Relaxed structures: Cc Ga2Se3(010) on Fm-3m HgF2(110)

1 cell of Ga2Se3(010) on 2 of HgF2(110), with [100] along [1-1-2]; the film is strained by +2.2% and +0.8% in the plane and −0.8% along its normal. The learned potential PET-MAD placed the film on the substrate, for up to three pairs of terminations. DFT then relaxed up to 6 Å on each side of the interface, with the rest of the substrate held and the rest of the film rigid, and the same atoms of each slab alone.

The interface (48 F, 16 Ga, 24 Hg and 24 Se atoms), relaxed in r2SCAN+rVV10:
112
Lattice="3.9174 5.54 0 -3.9174 5.54 0 0 0 60.48" pbc="T T F"
F 0.389 1.44 7.651
F -0.393 4.096 7.659
F 0.389 6.98 7.651
F -0.393 9.636 7.659
Hg -1.959 8.306 7.771
Hg 1.958 8.306 7.771
Hg -0.005 5.534 9.706
Hg 3.913 5.534 9.706
F -2.151 4.19 9.784
F 1.766 4.19 9.784
F -1.769 6.873 9.778
F 2.148 6.872 9.778
F 0.07 1.396 11.735
Hg -1.957 2.77 11.739
F -0.071 4.145 11.738
F 0.07 6.936 11.735
Hg -1.957 8.31 11.739
F -0.071 9.685 11.738
Hg 0 0 13.689
F -1.959 4.155 13.689
F 1.959 4.155 13.689
Hg 0 5.54 13.689
F -1.959 6.925 13.689
F 1.959 6.925 13.689
F 0 1.385 15.648
Hg -1.959 2.77 15.648
Hg 1.959 2.77 15.648
F 0 4.155 15.648
F 0 6.925 15.648
F 0 9.695 15.648
Hg 0 0 17.606
F -1.959 4.155 17.606
F 1.959 4.155 17.606
Hg 0 5.54 17.606
F -1.959 6.925 17.606
F 1.959 6.925 17.606
F 0 1.385 19.565
Hg -1.959 2.77 19.565
Hg 1.959 2.77 19.565
F 0 4.155 19.565
F 0 6.925 19.565
F 0 9.695 19.565
Hg 0 0 21.524
F -1.959 4.155 21.524
F 1.959 4.155 21.524
Hg 0 5.54 21.524
F -1.959 6.925 21.524
F 1.959 6.925 21.524
F 0 1.385 23.482
Hg -1.959 2.77 23.482
Hg 1.959 2.77 23.482
F 0 4.155 23.482
F 0 6.925 23.482
F 0 9.695 23.482
F -1.963 4.228 25.287
Hg 0.001 0.022 25.436
F 1.958 4.161 25.435
Hg -0.001 5.563 25.438
F 1.965 6.907 25.42
F -1.961 6.979 25.601
Hg -1.964 2.822 27.257
F -0.183 4.228 27.301
F 0.169 9.777 27.31
Hg 1.964 2.878 27.439
F -0.13 1.427 27.594
F 0.139 6.956 27.571
F 1.939 4.681 28.73
F -1.938 7.077 29.334
Hg 0.066 0.14 29.397
F -1.937 3.873 29.395
Hg -0.072 5.669 29.403
F 1.935 7.084 30.33
Ga -1.978 3.157 31.195
Se 0.165 4.261 31.531
Se -0.198 9.799 31.474
Se -1.99 7.181 33.242
Ga -0.08 0.171 33.42
Ga 0.042 5.808 33.381
Se 1.959 7.277 33.464
Ga 2.079 3.081 35.251
Se -0.074 4.314 35.323
Se 0.104 9.909 35.348
Ga 0.122 5.856 37.229
Se -2.031 7.078 37.154
Se 2.083 7.136 37.178
Se -0.022 9.974 39.027
Ga -1.984 2.938 39.098
Ga 1.932 2.933 39.172
Se -0.019 4.437 39.242
Ga 0.12 0.314 41.041
Se -1.836 7.133 41.092
Se 1.887 7.081 41.114
Se -0.073 9.848 42.942
Ga -1.837 3.086 43.016
Se 0.124 4.366 42.966
Se -1.98 7.204 44.815
Ga -0.025 5.708 44.885
Ga -0.027 0.163 44.96
Se 1.94 7.207 45.03
Ga 2.079 3.084 46.829
Se -0.071 4.311 46.902
Se 0.123 9.903 46.88
Se -2.031 7.071 48.719
Se 2.058 7.159 48.739
Ga 0.128 5.84 48.826
Se -0.025 9.926 50.563
Ga -1.99 2.861 50.737
Ga 1.918 2.95 50.72
Se -0.033 4.415 50.828
Ga -0.059 0.643 52.162
Se -1.885 7.081 52.618
Se 1.873 7.18 52.782

The strained slab of Cc Ga2Se3(010) alone (16 Ga and 24 Se atoms), relaxed in r2SCAN+rVV10:
40
Lattice="3.9174 5.54 0 -3.9174 5.54 0 0 0 34.56" pbc="T T F"
Se -0.083 9.949 6.527
Se 0.08 4.307 6.689
Ga -2.014 3.414 7.147
Se -1.989 7.185 8.48
Ga -0.028 0.089 8.574
Ga -0.036 5.721 8.584
Se 1.94 7.156 8.743
Ga 2.091 3.067 10.483
Se -0.066 4.301 10.586
Se 0.104 9.926 10.573
Se -2.026 7.076 12.405
Se 2.088 7.134 12.429
Ga 0.127 5.854 12.479
Ga -1.978 2.936 14.348
Se -0.016 9.972 14.278
Ga 1.938 2.932 14.423
Se -0.013 4.435 14.493
Ga 0.126 0.312 16.292
Se -1.83 7.131 16.343
Se 1.893 7.079 16.365
Se 0.129 4.364 18.217
Se -0.067 9.846 18.193
Ga -1.831 3.084 18.267
Ga -0.019 5.706 20.136
Se -1.975 7.202 20.066
Ga -0.021 0.162 20.211
Se 1.946 7.205 20.281
Ga 2.084 3.082 22.08
Se 0.128 9.901 22.131
Se -0.066 4.309 22.153
Se -2.026 7.069 23.97
Se 2.064 7.157 23.99
Ga 0.133 5.839 24.077
Se -0.019 9.925 25.814
Ga -1.985 2.859 25.987
Ga 1.923 2.949 25.971
Se -0.027 4.413 26.079
Ga -0.053 0.641 27.413
Se -1.879 7.079 27.869
Se 1.879 7.178 28.033
